Relaxed surfaces of CuAlSnSe4 (I-4)

Miller indices refer to the conventional cell with roughly a = 5.6 Å, c = 10.8 Å. A slab's termination, or an adsorbate's site, needn't be the most stable one. Unless it was free, the lattice is the bulk crystal's, which may come from another functional.

A (100) slab (6 Al, 6 Cu, 24 Se and 6 Sn atoms), relaxed in r2SCAN+rVV10 with the first 18 atoms held:
42
Lattice="5.5614 0 0 0 11.1216 0 0 0 31.2334" pbc="T T F"
Se 4.05 6.944 12.701
Se 1.525 9.739 12.715
Se 4.292 1.383 12.971
Se 1.256 4.178 12.957
Al 2.781 0 14.226
Cu 2.781 5.561 14.226
Sn 0 8.341 14.226
Se 1.27 1.383 15.482
Se 4.306 4.178 15.496
Se 4.037 9.739 15.737
Se 1.511 6.944 15.751
Cu 0 0 17.007
Sn 2.781 2.78 17.007
Al 0 5.561 17.007
Se 4.05 6.944 18.263
Se 1.525 9.739 18.277
Se 4.292 1.383 18.532
Se 1.256 4.178 18.518
Se 4.043 6.755 6.994
Se 1.337 9.836 7.241
Sn 5.366 8.188 8.452
Cu 3.078 5.997 8.969
Al 2.304 10.653 9.163
Se 1.261 1.522 9.857
Se 4.305 4.204 9.893
Se 1.39 7.052 10.186
Se 4.133 9.717 10.233
Cu 0.088 0.076 11.408
Al 0.009 5.571 11.431
Sn 2.818 2.823 11.457
Al 2.771 0.01 19.802
Cu 2.693 5.636 19.825
Sn 5.524 8.383 19.776
Se 1.39 1.491 21.047
Se 4.209 4.156 21
Se 4.037 9.765 21.341
Se 1.52 7.083 21.376
Al 0.477 5.092 22.07
Cu 5.264 0.436 22.264
Sn 2.976 2.628 22.782
Se 1.443 4.275 23.992
Se 4.3 1.194 24.239
